Relaxed point defects in BaTm2O4 (Cmcm)

Each is one defect in a periodic cell, named by the atoms that it adds and removes. Nearby atoms may have rearranged, and its site needn't be the most stable one. Unless it was free, the lattice is the bulk crystal's, which may come from another functional.

One interstitial H atom (Ba10HO40Tm20, charge +1), loosely relaxed in r2SCAN:
71
Lattice="-8.4236 -5.5484 0 8.4236 -5.5484 0 0 0 11.307" pbc="T T T"
O -3.388 -5.557 0.011
O 6.749 -5.549 0.005
Tm -0.029 -9.576 0.631
Tm -5.066 -4.06 0.766
Tm -1.696 -4.062 0.785
Tm 1.664 -4.096 0.758
Tm 5.039 -4.057 0.786
O -1.682 -8.228 1.126
O 1.659 -8.23 1.106
O -0.014 -2.673 1.129
O 3.359 -2.685 1.13
O -3.377 -2.666 1.152
O 0.275 -10.205 2.819
H 1.242 -9.974 2.82
Ba -3.392 -6.767 2.818
Ba -0.011 -6.815 2.819
Ba 3.357 -6.789 2.823
O -5.262 -4.787 2.82
O -1.717 -4.805 2.82
O 1.674 -4.771 2.819
O 5.11 -4.817 2.818
Ba 1.699 -1.449 2.819
Ba -1.671 -1.25 2.823
O -1.682 -8.232 4.514
O 1.658 -8.229 4.531
O -3.378 -2.668 4.485
O -0.013 -2.676 4.512
O 3.36 -2.685 4.51
Tm -5.068 -4.058 4.876
Tm -1.697 -4.062 4.856
Tm 1.667 -4.099 4.883
Tm 5.038 -4.062 4.853
Tm -0.025 -9.58 5.011
O -3.389 -5.559 5.621
O 3.356 -5.56 5.644
O 6.749 -5.549 5.631
O -0.01 -5.557 5.653
O -6.758 -5.544 5.69
Tm -5.07 -7.052 6.445
Tm -1.718 -7.024 6.445
Tm 5.048 -7.047 6.437
Tm 1.688 -7.036 6.455
Tm -0.006 -1.509 6.451
O -3.377 -8.439 6.774
O -0.018 -8.421 6.817
O 3.365 -8.434 6.778
O -1.701 -2.892 6.776
O 1.674 -2.898 6.782
Ba -1.71 -9.858 8.468
Ba 1.685 -9.878 8.46
O -5.053 -6.319 8.475
O -1.708 -6.298 8.474
O 1.68 -6.293 8.472
O 5.043 -6.315 8.472
Ba -3.383 -4.289 8.463
Ba -0.015 -4.306 8.47
Ba 3.363 -4.3 8.47
O -0.02 -0.756 8.474
O -0.014 -8.425 10.127
O -3.376 -8.44 10.168
O 3.363 -8.438 10.167
O -1.704 -2.895 10.168
O 1.673 -2.901 10.163
Tm -5.072 -7.056 10.503
Tm -1.715 -7.028 10.501
Tm 1.688 -7.035 10.489
Tm 5.046 -7.048 10.506
Tm -0.008 -1.515 10.495
O -6.76 -5.54 11.249
O -0.008 -5.557 11.292
O 3.357 -5.558 11.304

One interstitial H atom (Ba10HO40Tm20, charge -1), relaxed in r2SCAN:
71
Lattice="-8.4236 -5.5484 0 8.4236 -5.5484 0 0 0 11.307" pbc="T T T"
Tm 0.003 -9.633 0.819
Tm -5.036 -4.052 0.761
Tm -1.691 -4.095 0.803
Tm 1.698 -4.094 0.804
Tm 5.043 -4.052 0.761
O -1.696 -8.223 1.138
O 1.703 -8.223 1.138
O 0.003 -2.834 1.146
O -3.338 -2.647 1.138
O 3.345 -2.647 1.138
H 0.005 -0.53 1.077
Ba 0.002 -6.873 2.84
Ba -3.383 -6.824 2.822
Ba 3.389 -6.824 2.822
O -1.69 -4.85 2.84
O 1.696 -4.851 2.84
O -5.05 -4.795 2.825
O 5.055 -4.795 2.825
Ba -1.643 -1.196 2.789
Ba 1.648 -1.195 2.789
O 0.003 -10.14 2.922
O -3.362 -2.673 4.505
O 0.004 -2.656 4.508
O 3.369 -2.673 4.505
O -1.697 -8.198 4.56
O 1.703 -8.198 4.56
Tm -1.677 -4.057 4.842
Tm 1.683 -4.057 4.842
Tm 0.003 -9.589 4.942
Tm -5.051 -4.052 4.861
Tm 5.058 -4.053 4.861
O -6.741 -5.548 5.672
O -3.375 -5.544 5.656
O 0.003 -5.541 5.664
O 3.382 -5.545 5.656
O 6.748 -5.549 5.672
Tm -5.05 -7.045 6.43
Tm 5.058 -7.045 6.43
Tm -1.688 -7.03 6.472
Tm 1.694 -7.03 6.472
Tm 0.004 -1.503 6.47
O -3.373 -8.435 6.795
O 0.003 -8.397 6.84
O 3.379 -8.435 6.795
O -1.681 -2.89 6.785
O 1.688 -2.89 6.785
O -5.025 -6.314 8.444
O 5.032 -6.314 8.444
Ba -1.688 -9.877 8.513
Ba 1.695 -9.877 8.513
O -1.681 -6.274 8.493
O 1.689 -6.274 8.493
Ba -3.368 -4.286 8.483
Ba 0.004 -4.269 8.512
Ba 3.376 -4.286 8.483
O 0.004 -0.778 8.513
O 0.003 -8.46 10.173
O -3.363 -8.429 10.155
O 3.37 -8.429 10.155
O -1.679 -2.886 10.186
O 1.686 -2.886 10.186
Tm -1.672 -7.058 10.516
Tm 1.68 -7.057 10.516
Tm -5.049 -7.03 10.493
Tm 5.056 -7.031 10.493
Tm 0.003 -1.506 10.615
O -6.501 -5.469 11.146
O 6.507 -5.47 11.147
O -3.327 -5.564 11.303
O 0.002 -5.596 11.295
O 3.332 -5.564 11.302

One interstitial H atom (Ba10HO40Tm20, atomic moments summing to 0.8 μB), loosely relaxed in r2SCAN:
71
Lattice="-8.4236 -5.5484 0 8.4236 -5.5484 0 0 0 11.307" pbc="T T T"
O -3.347 -5.543 -0.001
Tm 0.003 -9.584 0.786
Tm -5.047 -4.051 0.786
Tm -1.692 -4.061 0.798
Tm 1.699 -4.062 0.798
Tm 5.055 -4.051 0.787
O -1.679 -8.208 1.138
O 1.686 -8.208 1.138
O -3.358 -2.652 1.14
O 0.004 -2.697 1.15
O 3.365 -2.652 1.14
H 0.001 -0.6 1.154
O 0.003 -10.307 2.845
Ba -3.367 -6.8 2.831
Ba 0.003 -6.802 2.839
Ba 3.373 -6.799 2.829
O -5.052 -4.795 2.825
O -1.685 -4.801 2.831
O 1.691 -4.801 2.831
O 5.058 -4.795 2.826
Ba -1.704 -1.255 2.875
Ba 1.709 -1.255 2.875
O -1.68 -8.216 4.524
O 1.687 -8.215 4.524
O -3.37 -2.676 4.523
O 0.003 -2.674 4.522
O 3.377 -2.676 4.522
Tm 0.004 -9.606 4.888
Tm -5.053 -4.061 4.863
Tm -1.683 -4.067 4.867
Tm 1.689 -4.067 4.867
Tm 5.059 -4.06 4.863
O -6.736 -5.557 5.653
O -3.366 -5.555 5.655
O 0.003 -5.552 5.655
O 3.373 -5.556 5.654
O 6.743 -5.557 5.652
Tm -5.05 -7.045 6.446
Tm 5.056 -7.045 6.447
Tm 0.004 -1.498 6.446
Tm -1.682 -7.044 6.451
Tm 1.689 -7.044 6.452
O -3.366 -8.436 6.791
O 0.003 -8.434 6.798
O 3.372 -8.436 6.792
O -1.681 -2.89 6.794
O 1.688 -2.89 6.795
Ba -1.687 -9.853 8.483
Ba 1.694 -9.853 8.484
O -5.043 -6.308 8.472
O -1.683 -6.294 8.48
O 1.691 -6.294 8.48
O 5.05 -6.308 8.472
Ba -3.374 -4.295 8.479
Ba 0.005 -4.307 8.476
Ba 3.381 -4.295 8.477
O 0.004 -0.755 8.479
O -3.364 -8.428 10.171
O 0.003 -8.432 10.168
O 3.369 -8.428 10.171
O -1.677 -2.882 10.172
O 1.684 -2.882 10.173
Tm -5.047 -7.032 10.509
Tm -1.681 -7.039 10.509
Tm 1.688 -7.039 10.51
Tm 5.054 -7.034 10.509
Tm 0.004 -1.506 10.499
O -6.646 -5.502 11.22
O 6.652 -5.502 11.218
O 0.003 -5.549 11.303
O 3.354 -5.542 11.306
